Relaxed surfaces of Ba2Ir9Al9 (Amm2)

Miller indices refer to the conventional cell with roughly a = 4.2 Å, b = 4.2 Å, c = 37.5 Å. A slab's termination, or an adsorbate's site, needn't be the most stable one. Unless it was free, the lattice is the bulk crystal's, which may come from another functional.

A (011) slab (27 Al, 6 Ba and 27 Ir atoms), relaxed in r2SCAN+rVV10 with the first 20 atoms held:
60
Lattice="4.1871 0 0 0 18.9433 0 0 0 27.9695" pbc="T T F"
Ba 2.094 0.677 12.06
Al 0 16.855 12.367
Ir 2.094 15.376 12.532
Al 0 13.82 12.705
Ir 2.094 12.331 12.87
Al 0 10.928 13.026
Ir 0 8.172 13.332
Al 2.094 6.745 13.491
Ir 0 5.212 13.661
Al 2.094 3.696 13.83
Ir 0 2.24 13.992
Ir 0 18.558 14.284
Al 2.094 17.076 14.448
Ir 0 15.574 14.615
Al 2.094 13.956 14.795
Ir 0 12.569 14.949
Ba 2.094 9.812 15.256
Al 0 6.974 15.571
Ir 2.094 5.458 15.74
Al 0 3.93 15.91
Ba 2.094 0.249 7.761
Al 0 16.183 8.266
Al 0 13.354 8.388
Ir 2.094 14.818 8.507
Al 0 10.473 8.707
Ir 2.094 11.942 8.763
Ir 0 7.632 9.205
Al 2.094 6.221 9.269
Al 2.094 3.254 9.618
Ir 0 4.725 9.634
Ir 0 1.747 9.782
Ir 0 18.1 10.006
Al 2.094 16.608 10.245
Ir 0 15.104 10.536
Al 2.094 13.507 10.678
Ir 0 12.09 10.784
Ba 2.094 9.286 10.984
Al 0 6.539 11.398
Ir 2.094 4.991 11.637
Al 0 3.451 11.761
Ba 2.094 1.107 16.291
Al 0 17.362 16.529
Ir 2.094 15.851 16.639
Al 0 14.306 16.824
Ir 2.094 12.782 17.048
Al 0 11.374 17.245
Ir 0 8.67 17.572
Ir 0 5.671 17.713
Al 2.094 7.264 17.661
Al 2.094 4.057 18.016
Ir 0 2.641 18.174
Ir 0 0.052 18.429
Al 2.094 17.566 18.639
Ir 0 16.056 18.667
Ir 0 13.152 18.992
Al 2.094 14.533 18.999
Ir 2.094 5.87 19.749
Al 0 7.318 19.672
Ba 2.094 10.53 19.716
Al 0 4.417 19.915

A (117) slab (36 Al, 8 Ba and 36 Ir atoms), relaxed in r2SCAN+rVV10 with the first 34 atoms held:
80
Lattice="5.9203 0 0 1.4841 21.4898 0 0 0 25.8897" pbc="T T F"
Al 2.954 6.914 11.082
Al 5.915 6.916 11.084
Ba 4.435 10.087 11.139
Al 2.956 13.247 11.189
Al 5.916 13.239 11.184
Al 2.957 19.89 11.466
Ir 1.474 4.853 11.638
Ir 4.434 4.866 11.645
Ir 1.475 11.227 11.767
Ir 1.476 17.94 12.082
Ir 4.436 17.934 12.078
Ba 5.917 21.078 12.119
Al 2.953 2.801 12.198
Al 5.914 2.803 12.199
Al 5.916 15.914 12.656
Al 2.956 15.997 12.702
Ir 1.473 0.83 12.803
Ir 4.434 7.486 13.087
Ir 4.435 13.829 13.198
Ir 1.475 13.858 13.214
Al 2.953 5.489 13.677
Al 5.914 5.487 13.676
Ba 1.474 8.66 13.733
Al 2.954 11.812 13.778
Al 5.915 11.82 13.782
Al 5.916 18.463 14.059
Ir 1.473 3.439 14.238
Ir 4.433 3.426 14.231
Ir 4.434 9.8 14.36
Ir 1.475 16.506 14.672
Ir 4.435 16.513 14.675
Ba 2.956 19.651 14.713
Al 2.952 1.376 14.792
Al 5.912 1.374 14.792
Ba 1.473 11.506 8.047
Ir 4.432 10.308 8.167
Ir 1.433 16.615 8.27
Ir 4.484 16.761 8.276
Al 2.969 8.321 8.555
Al 5.899 8.321 8.556
Al 5.825 14.743 8.645
Al 3.055 14.785 8.593
Ir 1.473 6.322 9.126
Ir 4.435 6.398 9.136
Ir 4.428 12.707 9.132
Al 5.917 21.203 9.083
Ba 1.476 1.14 9.161
Ir 1.61 19.384 9.424
Ir 4.307 19.396 9.43
Al 3.022 4.351 9.571
Al 5.847 4.35 9.571
Ir 4.435 2.321 10.119
Al 2.945 17.292 10.108
Al 5.927 17.571 10.105
Ir 1.474 8.995 10.479
Ir 1.47 15.207 10.664
Ir 4.436 15.264 10.708
Al 2.958 14.477 15.218
Al 5.909 14.536 15.216
Ir 5.918 20.819 15.364
Ir 1.472 5.993 15.74
Ir 1.47 12.385 15.827
Ir 4.433 12.362 15.886
Al 2.889 3.963 16.286
Al 5.977 3.963 16.286
Al 5.983 10.348 16.259
Al 2.884 10.351 16.262
Ir 1.472 1.905 16.728
Ir 4.432 2.005 16.747
Ir 1.474 8.366 16.729
Al 2.958 17.143 16.709
Ba 4.433 7.204 16.825
Ir 4.44 15.159 17.142
Ir 1.458 15.171 17.153
Al 1.484 21.467 17.28
Al 4.429 21.465 17.28
Al 2.942 13.327 17.715
Al 5.917 13.28 17.717
Ir 2.957 19.554 17.737
Ba 5.918 18.151 17.909
